Relaxed point defects in HfPbO4 (P2/c)

Each is one defect in a periodic cell, named by the atoms that it adds and removes. Nearby atoms may have rearranged, and its site needn't be the most stable one. Unless it was free, the lattice is the bulk crystal's, which may come from another functional.

One O vacancy (Hf16O63Pb16), relaxed in r2SCAN:
95
Lattice="9.912 -5.8852 0.014 -19.8241 0 -0.0281 -9.8335 11.7704 -10.7098" pbc="T T T"
O -25.782 11.162 -10.367
O -21.056 8.173 -10.292
O -16.08 8.159 -10.282
O -11.185 8.173 -10.266
O -20.802 11.157 -10.34
O -15.892 11.165 -10.314
O -10.936 11.163 -10.322
O -6.21 8.156 -10.234
Hf -19.729 6.91 -9.391
Hf -9.845 6.893 -9.377
Pb -27.172 9.871 -9.4
Pb -22.213 9.855 -9.385
Pb -12.371 9.87 -9.41
Hf -14.811 6.871 -9.35
Hf -4.893 6.874 -9.342
Pb -17.255 9.828 -9.316
O -18.481 8.218 -8.598
O -23.367 8.141 -8.51
O -13.495 8.181 -8.488
O -8.561 8.215 -8.462
O -18.655 5.295 -8.4
O -13.667 5.267 -8.414
O -8.755 5.328 -8.411
O -3.807 5.276 -8.387
O -15.828 6.414 -7.693
O -10.956 6.49 -7.672
O -1.278 3.524 -7.628
O -16.096 3.555 -7.608
O -11.155 3.579 -7.569
O -5.985 6.449 -7.632
O -20.741 6.491 -7.592
O -6.24 3.52 -7.522
Hf -19.859 4.737 -6.817
Pb -2.451 1.849 -6.681
Pb -12.327 1.893 -6.688
Pb 2.542 1.906 -6.685
Hf -4.955 4.81 -6.689
Hf -14.819 4.886 -6.719
Hf -9.845 4.89 -6.701
Pb -7.578 1.64 -6.565
O -13.498 3.584 -5.806
O -3.53 3.609 -5.819
O -18.405 3.72 -5.85
O -8.581 3.699 -5.754
O -13.697 0.567 -5.747
O -3.819 0.569 -5.706
O 1.115 0.659 -5.729
O -15.956 5.333 -5.004
O -10.987 5.345 -4.996
O -5.994 5.322 -4.984
O -20.7 5.367 -5.047
O -16.141 2.305 -4.925
O -11.16 2.29 -4.905
O -1.222 2.351 -4.938
O -6.144 2.392 -4.824
Hf -14.82 1.003 -4.067
Pb -22.23 3.992 -4.056
Hf -4.94 1.043 -4.019
Hf 0.035 1.002 -4.001
Pb -17.303 3.986 -4.018
Pb -12.361 4.019 -4.029
Pb -7.388 3.989 -4.032
Hf -10.022 1.023 -3.824
O -8.56 2.249 -3.167
O -18.471 2.297 -3.15
O -13.509 2.288 -3.164
O -13.723 -0.596 -3.091
O -8.814 -0.561 -3.078
O -3.58 2.293 -3.139
O -3.847 -0.59 -3.036
O 1.109 -0.588 -3.043
O -11.181 -2.28 -2.256
O -15.903 0.598 -2.331
O -6.035 0.606 -2.299
O -1.078 0.589 -2.292
O -6.246 -2.291 -2.237
O -1.278 -2.33 -2.239
O 3.628 -2.262 -2.179
O -11.052 0.578 -2.248
Hf -14.836 -1.001 -1.367
Pb -7.397 -4.002 -1.343
Pb -2.542 -3.955 -1.316
Pb 2.488 -3.969 -1.333
Pb 7.433 -3.992 -1.326
Hf -9.854 -1.048 -1.31
Hf -4.977 -0.969 -1.342
Hf 0.004 -1.005 -1.332
O -13.535 -2.3 -0.479
O -8.535 -2.287 -0.481
O -3.676 -2.282 -0.474
O -8.813 -5.307 -0.391
O -3.849 -5.322 -0.373
O 1.074 -5.273 -0.4
O 6.039 -5.297 -0.35
O 1.305 -2.299 -0.439
